Relaxed structures: amorphous Zr56Bi32Ti12 oxide

A learned potential made each cell by melting and quenching, and DFT then relaxed it at 0 K.

A cell of the glass, with its volume free (Bi12O66Ti4Zr20), relaxed in r2SCAN+rVV10:
102
Lattice="11.1607 0 0 0 11.1607 0 0 0 11.1607" pbc="T T T"
O 6.406 0.865 0.077
Zr 7.754 4.965 0.077
Ti 7.973 1.809 0.175
O 6.428 6.607 0.185
O 5.943 9.169 0.235
O 8.936 6.668 0.449
O 3.913 0.832 0.494
O 9.714 4.229 0.525
Ti 4.952 2.405 0.619
O 3.772 7.079 0.789
Zr 2.388 8.639 0.809
O 1.424 10.534 0.759
O 6.586 3.399 0.887
O 0.322 8.105 0.975
Zr 7.578 8.263 1.09
Zr 2.032 1.355 1.333
O 3.639 3.168 1.671
Bi 10.575 10.05 1.693
Zr 5.547 10.818 1.669
O 0.929 3.41 1.762
O 8.53 1.903 1.878
O 3.893 9.65 1.909
Bi 2.505 4.911 2.127
O 7.376 10.12 2.146
O 7.961 5.004 2.396
Bi 9.893 6.121 2.353
O 0.378 0.894 2.572
O 5.634 1.609 2.569
O 8.882 7.993 2.801
Zr 7.143 3.058 2.988
O 6.109 7.701 3.03
O 2.403 7.793 3.002
O 2.99 1.063 3.142
Bi 10.382 2.706 3.239
Zr 4.247 8.505 3.568
O 5.544 4.012 3.731
O 0.51 9.681 3.675
O 5.387 10.166 4.105
Zr 4.219 2.468 4.211
O 2.678 3.893 4.156
Zr 1.523 0.244 4.347
O 9.893 4.907 4.266
Bi 7.627 9.351 4.341
O 8.249 2.243 4.498
Bi 6.409 6.082 4.535
O 0.502 2.045 4.839
Zr 1.376 8.228 4.829
O 2.942 9.671 4.904
O 1.366 6.185 4.961
O 4.539 7.133 5.201
O 5.736 1.462 5.35
O 10.485 7.896 5.371
O 3.074 1.171 5.652
O 9.012 10.723 5.725
Zr 10.606 5.837 5.763
O 7.473 7.631 5.79
Zr 2.456 4.699 6.041
Zr 4.56 10.949 5.976
O 4.29 3.725 6.091
Zr 7.686 1.198 6.207
O 0.649 10.992 6.187
O 0.52 4.253 6.543
O 6.509 10.501 6.637
Zr 10.356 9.577 6.745
Bi 0.547 1.955 6.932
O 9.086 5.478 7.02
O 6.053 5.824 7.031
O 1.113 8.566 6.985
O 9.581 1.986 7.114
O 7.368 3.116 7.168
O 2.794 6.346 7.222
Zr 4.598 7.31 7.358
O 4.028 9.287 7.382
Zr 7.782 7.036 7.742
Bi 5.482 3.884 7.834
O 4.743 0.784 7.992
O 9.249 8.372 8.036
O 2.617 3.934 8.236
Zr 8.965 3.849 8.273
O 7.937 0.594 8.43
O 10.711 10.712 8.547
O 6.201 8.036 8.593
Bi 2.181 9.591 8.596
Bi 6.161 10.49 8.85
Ti 9.64 0.895 9.028
Bi 3.057 1.935 9.086
O 10.493 2.727 9.209
O 8.01 5.552 9.243
Zr 2.146 5.822 9.236
O 4.198 6.496 9.29
O 0.116 5.325 9.351
O 1.57 7.807 9.729
O 7.963 3.141 9.963
O 4.542 3.022 10.129
Bi 10.32 7.706 10.191
O 3.645 9.093 10.301
O 1.498 2.119 10.679
Ti 4.932 7.611 10.681
O 9.428 0.808 10.823
Zr 0.268 3.807 10.78
O 2.035 4.955 11.048
O 8.985 9.185 11.109

A cell of the glass, with its volume free (Bi10O63Ti5Zr19), relaxed in r2SCAN+rVV10:
97
Lattice="10.7527 0 0 0 10.7527 0 0 0 10.7527" pbc="T T T"
O 1.878 5.071 0.002
Bi 1.589 2.781 0.065
Ti 3.107 6.544 0.129
O 7.205 8.581 0.166
Zr 1.45 9.654 0.351
O 4.534 7.66 0.729
O 1.704 7.578 0.844
Bi 9.048 0.734 1.021
O 10.383 4.032 0.954
O 9.965 9.478 1.213
Zr 5.175 9.674 1.178
Bi 6.201 2.481 1.446
O 3.97 5.153 1.398
Zr 0.38 5.897 1.503
O 4.496 0.863 1.621
Bi 5.874 6.216 1.555
O 9.417 6.951 1.605
O 7.056 0.439 1.716
O 1.422 0.337 1.801
O 2.483 2.727 2.234
O 7.864 3.409 2.557
O 3.427 9.513 2.634
Ti 3.076 0.764 2.722
O 5.952 8.471 2.678
O 1.963 6.308 3.078
O 5.144 3.155 3.238
Bi 8.034 8.343 3.215
Zr 3.468 4.376 3.259
O 10.392 5.159 3.31
Bi 0.318 2.628 3.383
O 4.708 6.131 3.582
Bi 0.41 9.665 3.642
O 7.389 6.38 3.852
Zr 3.434 7.8 3.87
O 9.367 0.146 4.009
Zr 8.454 4.595 4.045
O 1.298 0.858 4.285
O 3.822 1.098 4.369
O 1.745 3.938 4.458
O 10.349 7.848 4.719
O 9.761 3.228 4.971
Zr 0.617 5.992 4.957
O 6.554 0.187 5.087
O 2.314 9.288 5.061
Bi 5.543 2.284 5.315
O 6.905 4.203 5.272
O 4.073 4.329 5.336
Zr 5.779 5.847 5.448
O 4.846 7.905 5.429
O 7.838 8.892 5.378
O 2.483 6.725 5.471
Ti 8.423 0.123 5.595
O 9.422 5.761 5.82
Zr 2.505 0.651 5.962
Ti 2.476 3.698 6.347
O 8.317 1.763 6.439
Zr 5.913 9.382 6.35
O 1.204 2.245 6.543
Zr 9.16 7.673 6.536
O 0.828 4.766 6.68
O 7.181 6.863 6.67
O 9.716 9.912 6.685
O 3.644 2.249 6.831
O 4.252 10.375 6.773
Zr 10.058 3.217 7.003
Bi 2.569 8.254 7.067
O 0.477 7.277 7.329
O 5.424 5.307 7.432
O 1.663 10.311 7.48
O 7.142 10.548 7.662
O 2.807 4.467 8.043
O 8.405 3.795 8.171
O 9.91 1.628 8.318
O 5.734 8.428 8.391
Zr 10.639 10.539 8.431
Zr 7.764 1.724 8.519
O 5.849 2.392 8.458
Zr 1.121 5.705 8.625
Zr 6.585 6.564 8.628
O 8.387 8.062 8.581
Zr 4.624 3.972 8.801
O 0.125 3.919 8.967
Bi 3.935 0.596 9.067
O 2.746 6.909 9.141
Ti 7.025 9.539 9.297
O 0.135 8.909 9.649
O 8.627 10.676 9.75
O 1.202 0.559 9.894
O 5.243 5.488 9.956
O 3.628 2.614 10.061
Zr 9.141 4.334 10.065
O 7.868 5.927 10.113
O 10.418 6.237 10.063
O 5.81 10.713 10.072
O 8.123 2.535 10.46
Zr 9.259 7.918 10.55
O 3.409 9.802 10.592

A cell of the glass, with its volume free (Bi12O66Ti4Zr20), relaxed in r2SCAN+rVV10:
102
Lattice="11.2378 0 0 0 11.2378 0 0 0 11.2378" pbc="T T T"
O 1.921 9.706 0.015
Zr 6.66 2.92 0.085
Zr 0.721 3.512 0.236
O 1.879 5.184 0.181
O 9.724 7.452 0.481
Bi 5.735 9.613 0.592
O 10.914 1.416 0.752
O 8.088 1.706 0.767
O 7.551 4.61 0.827
Zr 9.361 5.471 0.787
O 2.405 2.575 0.96
Bi 11.123 10.526 1.116
O 5.104 2.873 1.254
Bi 2.266 7.814 1.4
O 4.301 8.389 1.487
O 10.569 3.999 1.612
Bi 5.382 5.55 1.959
O 3.601 0.483 2.373
Bi 9.523 2.002 2.366
O 3.375 6.216 2.52
Zr 3.568 2.557 2.611
O 9.681 11.019 2.702
O 9.237 6.01 2.822
O 6.388 7.159 3.079
Bi 8.515 8.082 3.112
O 2.084 9.115 3.268
O 1.928 3.65 3.417
O 4.565 4.164 3.656
O 0.693 0.714 3.818
Zr 2.51 11 3.819
O 10.67 8.941 3.854
Bi 5.07 8.602 3.973
O 7.06 9.729 4.038
O 0.977 6.39 4.102
Zr 2.841 5.33 4.314
Ti 10.486 10.642 4.454
O 3.105 1.755 4.592
O 8.892 1.056 4.766
Bi 10.239 5.673 4.869
O 5.816 1.06 5.049
O 10.437 3.38 4.966
O 3.323 7.5 4.997
Zr 1.193 2.583 5.134
O 8.456 7.272 5.132
Zr 1.328 8.122 5.123
O 3.701 10.631 5.439
Zr 7.394 11.082 5.455
Bi 6.248 4.763 5.66
O 5.74 7.506 5.787
O 0.761 10.053 5.755
O 1.806 4.339 5.936
O 9.323 10.1 5.887
Ti 4.28 1.036 5.961
O 4.161 5.318 6.028
O 11.223 1.338 6.336
Zr 9.364 2.233 6.378
O 10.98 7.658 6.418
O 5.103 3.098 6.621
Zr 7.563 7.804 6.838
O 7.838 3.513 6.932
O 2.078 7.021 6.948
O 6.773 9.712 6.85
O 2.372 2.088 7.023
Zr 4.106 7.291 7.075
O 10.123 5.312 7.323
Zr 10.644 9.511 7.345
O 7.792 1.001 7.367
Zr 3.261 3.979 7.468
O 7.093 5.861 7.462
O 5.001 0.616 7.683
O 3.748 9.117 7.955
Zr 6.309 2.319 8.101
Zr 0.719 1.343 8.265
Bi 0.508 6.578 8.322
O 9.071 8.416 8.278
O 10.029 2.607 8.352
O 4.401 5.737 8.475
O 5.984 7.888 8.479
Zr 5.533 10.02 8.483
O 10.544 11.132 8.596
Zr 9.015 4.482 8.68
O 0.876 8.888 8.696
O 2.012 4.912 8.771
O 2.159 0.031 9.004
O 4.208 2.983 9.103
O 6.958 3.924 9.417
Zr 6.229 6.135 9.545
Ti 2.421 9.46 9.531
O 1.371 2.438 9.815
O 8.333 6.197 9.822
O 7.254 10.026 9.771
Bi 8.67 0.503 9.858
O 6.375 1.404 9.936
Ti 3.103 5.689 10.149
O 2.782 7.439 10.108
O 10.313 4.514 10.334
Zr 8.566 8.295 10.301
O 4.447 10.089 10.254
Bi 3.335 1.49 10.393
O 4.837 5.512 10.946
O 6.704 7.762 11.093
O 9.486 10.063 11.058

A cell of the glass, with its volume free (Bi12O66Ti4Zr20), relaxed in r2SCAN+rVV10:
102
Lattice="11.3565 0 0 0 11.3565 0 0 0 11.3565" pbc="T T T"
O 1.924 9.525 0.131
O 5.757 1.707 0.25
O 3.769 3.43 0.303
Zr 3.868 8.575 0.358
Zr 3.815 5.505 0.462
Zr 11.26 4.693 0.574
O 10.314 6.538 0.571
Bi 8.641 9.819 0.685
Bi 8.121 3.413 0.772
O 5.454 7.269 0.827
O 11.286 11.266 0.962
Zr 5.062 0.087 1.197
O 2.924 0.651 1.255
Zr 2.3 2.543 1.346
O 7.53 5.858 1.397
O 8.829 1.415 1.502
O 3.042 7.056 1.752
O 6.832 10.727 1.817
O 3.96 9.729 2.087
Bi 1.848 10.379 2.125
O 9.784 4.473 2.204
O 8.451 8.26 2.163
Ti 10.357 0.842 2.301
O 1.276 4.469 2.259
O 4.835 4.919 2.281
Zr 9.472 6.639 2.507
O 0.546 1.868 2.724
Bi 6.133 6.538 2.922
O 9.507 10.712 3.001
O 5.371 1.105 3.075
O 7.183 2.834 3.122
O 11.336 7.091 3.134
Zr 7.47 0.764 3.165
O 3.11 2.846 3.202
Zr 1.793 6.409 3.157
Zr 5.092 3.147 3.523
O 9.329 1.475 4.173
Zr 1.187 3.24 4.166
O 8.445 6.221 4.294
Bi 8.822 3.631 4.507
O 6.174 4.799 4.5
O 2.105 5.002 4.692
O 2.554 7.591 4.667
O 7.311 10.962 4.883
Zr 9.477 10.495 5.124
O 0.14 10.623 5.28
O 1.836 2.064 5.54
O 4.913 2.799 5.546
O 11.01 3.728 5.522
O 9.512 8.554 5.525
Bi 5.538 9.931 5.489
O 6.66 8.225 5.877
Zr 8.291 7.004 6.148
Ti 5.934 4.198 6.215
Zr 2.701 6.331 6.16
O 7.626 3.377 6.434
O 4.424 5.4 6.511
Bi 0.543 0.565 6.9
O 9.489 5.41 7.047
O 9.31 11.107 7.024
O 2.77 0.428 7.123
Bi 3.132 2.614 7.246
O 1.035 5.691 7.246
Bi 11.338 8.358 7.165
Ti 11.012 4.34 7.258
O 6.91 5.905 7.338
O 5.495 10.344 7.599
O 3.195 7.154 7.937
O 9.385 7.854 8.046
O 0.996 3.124 8.079
O 5.765 3.933 8.208
O 0.565 10.118 8.211
O 9.804 3.151 8.279
Zr 8.004 4.325 8.383
Bi 8.344 0.88 8.618
Zr 4.857 5.982 8.552
Bi 7.222 9.01 8.654
Bi 3.708 10.901 8.846
O 4.384 1.548 9.017
O 3.391 4.663 9.171
O 0.55 7.696 9.205
Zr 1.774 6.044 9.376
O 5.914 7.488 9.503
O 10.156 0.644 9.73
O 1.373 0.805 9.729
Zr 11.309 2.355 9.706
O 11.163 5.27 9.706
O 7.383 2.969 9.887
O 8.262 5.689 9.929
O 7.59 10.685 9.902
Zr 10.006 7.125 10
Zr 5.262 2.999 10.137
Zr 0.389 10.461 10.307
O 3.466 7.04 10.4
O 5.584 5.148 10.59
O 10.322 9.092 10.647
O 8.025 8.071 10.721
O 4.826 10.163 10.929
Ti 6.897 6.61 11.02
O 9.96 3.32 11.091
O 1.004 2.992 11.292
O 1.775 5.496 11.349

A cell of the glass, with its volume free (Bi10O63Ti4Zr20), relaxed in r2SCAN+rVV10:
97
Lattice="11.0053 0 0 0 11.0053 0 0 0 11.0053" pbc="T T T"
Zr 1.808 3.754 0.04
O 6.74 8.658 0.132
Bi 0.643 9.562 0.124
O 9.464 9.484 0.188
O 7.116 3.374 0.481
O 3.35 5.023 0.582
O 4.389 7.646 0.59
Bi 5.083 1.683 0.772
O 4.022 10.657 0.908
Zr 9.018 2.776 1.122
Zr 10.092 6.066 1.141
O 8.329 6.962 1.061
O 2.812 2.479 1.29
O 0.126 2.652 1.302
O 1.037 5.19 1.365
Zr 6.265 7.011 1.485
Zr 2.6 6.777 1.749
O 0.474 7.534 1.861
Bi 8.113 9.964 1.958
Zr 1.416 1.303 2.142
O 0.39 10.565 2.101
O 9.102 4.47 2.353
O 8.433 1.426 2.547
O 4.662 6.129 2.508
O 6.008 8.791 2.602
O 5.614 0.812 2.717
O 2.657 8.623 2.758
Zr 4.148 10.044 2.939
O 9.447 8.916 3.202
O 2.837 0.445 3.435
Zr 0.373 8.943 3.413
O 6.535 3.799 3.484
O 7.094 6.46 3.508
Bi 0.588 4.397 3.614
O 2.35 5.904 3.687
O 1.104 2.222 4.004
Bi 4.573 4.695 3.981
Ti 8.194 5.005 3.954
Bi 7.022 1.707 4.14
O 9.901 5.89 4.134
Zr 6.297 8.101 4.609
O 4.678 9.329 4.775
O 7.451 9.712 4.818
O 0.904 10.303 4.904
O 8.535 3.401 5.035
O 4.726 6.552 5.221
O 0.506 7.749 5.164
Zr 1.972 0.967 5.41
O 0.968 5.072 5.655
Zr 2.404 6.813 5.681
O 3.901 0.762 5.903
O 8.173 5.703 5.966
Zr 10.171 6.322 6.16
O 6.139 4.128 6.475
O 2.596 8.646 6.497
O 9.794 10.598 6.585
Ti 7.926 3.965 6.702
O 6.565 7.879 6.666
Zr 8.101 9.679 6.737
Zr 0.383 9.351 6.761
O 2.051 2.578 6.904
O 3.293 5.347 6.869
Bi 4.398 9.966 6.917
O 9.558 8.062 6.99
O 6.679 0.252 7.237
Zr 5.374 6.127 7.171
O 1.377 0.119 7.295
O 0.979 6.675 7.434
O 10.257 4.615 7.482
Zr 1.467 4.386 7.574
O 8.464 2.432 7.724
Bi 4.519 2.55 7.812
O 4.564 7.37 8.493
O 3.805 0.497 8.694
O 7.851 4.741 8.755
O 5.013 4.768 8.813
O 0.646 8.922 8.834
O 8.1 9.929 8.848
Zr 1.895 1.223 8.897
Zr 7.522 0.894 9.004
Zr 9.653 3.466 9.098
O 0.631 3.017 9.199
O 6.127 2.485 9.258
Ti 1.006 7.13 9.274
O 1.959 5.317 9.379
O 3.115 2.846 9.528
Ti 6.568 4.261 9.944
Bi 8.44 8.073 9.904
Zr 4.001 6.174 10.064
O 9.03 1.815 10.243
O 10.53 6.859 10.262
Bi 4.941 9.557 10.324
O 6.368 0.272 10.639
O 2.239 7.468 10.601
O 1.296 0.603 10.685
O 6.014 5.832 10.805
O 9.726 4.426 10.862

A cell of the glass, with its volume free (Bi12O66Ti4Zr20), relaxed in r2SCAN+rVV10:
102
Lattice="11.144 0 0 0 11.144 0 0 0 11.144" pbc="T T T"
Ti 6.357 7.907 0.073
Zr 6.917 2.201 0.213
O 7.763 6.603 0.219
O 1.78 1.69 0.26
Zr 10.344 1.677 0.434
O 0.234 5.444 0.377
Ti 9.684 6.306 0.376
O 10.382 8.019 0.634
O 4.751 8.697 0.616
O 3.808 0.232 0.736
O 1.415 9.914 0.982
Zr 5.622 10.534 1.241
O 6.972 3.956 1.291
O 7.221 9.043 1.273
O 2.351 4.609 1.499
O 0.25 2.993 1.689
O 8.877 2.121 1.849
O 10.875 0.424 1.977
Zr 1.965 0.568 2.03
O 6.118 1.371 1.962
O 9.463 5.489 1.994
Bi 4.383 3.891 2.174
Bi 9.561 9.56 2.314
Zr 0.371 4.84 2.531
Bi 1.953 8.242 2.556
O 3.369 2.08 2.942
Zr 8.031 4.002 2.959
Bi 6.624 7.449 3.289
O 2.88 10.261 3.263
O 5.79 10.329 3.311
O 0.212 9.031 3.513
Zr 10.153 1.686 3.564
O 4.242 5.447 3.624
O 1.17 6.397 3.639
O 5.888 3.331 3.844
O 10.053 3.84 3.765
O 8.384 8.458 3.815
O 1.011 1.078 3.915
Zr 6.138 1.327 3.971
O 7.471 5.636 4.008
O 8.087 2.237 4.339
O 3.267 7.955 4.31
O 9.329 10.915 4.252
O 1.463 4.038 4.388
Zr 4.323 9.668 4.576
Bi 2.628 2.131 5.047
Zr 2.802 5.964 5.006
O 4.573 0.611 5.22
O 6.195 8.44 5.216
Bi 0.212 10.17 5.424
O 7.001 0.325 5.627
Zr 8.085 9.629 5.578
O 10.362 2.026 5.69
Bi 5.812 4.865 5.674
O 3.73 4.102 5.902
Bi 11.001 4.183 5.873
O 9.745 8.666 6.197
O 4.4 6.631 6.285
Zr 8.38 1.767 6.455
O 4.233 9.556 6.63
O 6.732 3.082 6.72
O 1.305 8.658 6.707
O 1.759 5.635 6.819
O 1.918 0.144 6.884
O 1.345 3.063 6.984
O 9.19 0.008 7.17
Zr 5.36 0.2 7.194
Zr 5.564 7.885 7.392
O 6.863 9.605 7.359
O 6.907 6.349 7.59
O 4.371 1.957 7.724
O 9.35 3.217 7.698
Bi 10.916 7.499 7.681
Zr 2.918 4.251 7.838
Bi 0.647 1.35 8.136
Zr 2.628 9.536 8.089
O 6.918 1.128 8.216
Ti 5.803 2.895 8.409
O 4.997 4.54 8.354
O 3.951 7.937 8.703
O 4.279 10.741 8.884
O 10.006 8.852 9.032
Bi 8.248 10.389 9.086
O 2.33 2.655 9.223
O 1.442 8.202 9.329
Ti 9.19 3.612 9.399
Zr 6.943 5.775 9.507
O 6.663 8.13 9.465
O 1.722 10.835 9.462
O 7.217 3.748 9.566
O 2.501 5.17 9.67
O 9.191 5.459 9.709
Zr 3.456 1.053 10.082
O 10.893 3.16 10.092
O 5.129 2.315 10.293
O 8.708 2.043 10.37
Bi 3.269 7.041 10.518
Zr 0.308 9.478 10.51
O 10.248 11.087 10.456
O 5.322 6.227 10.735
O 6.793 0.143 10.97
Zr 1.525 3.815 10.963
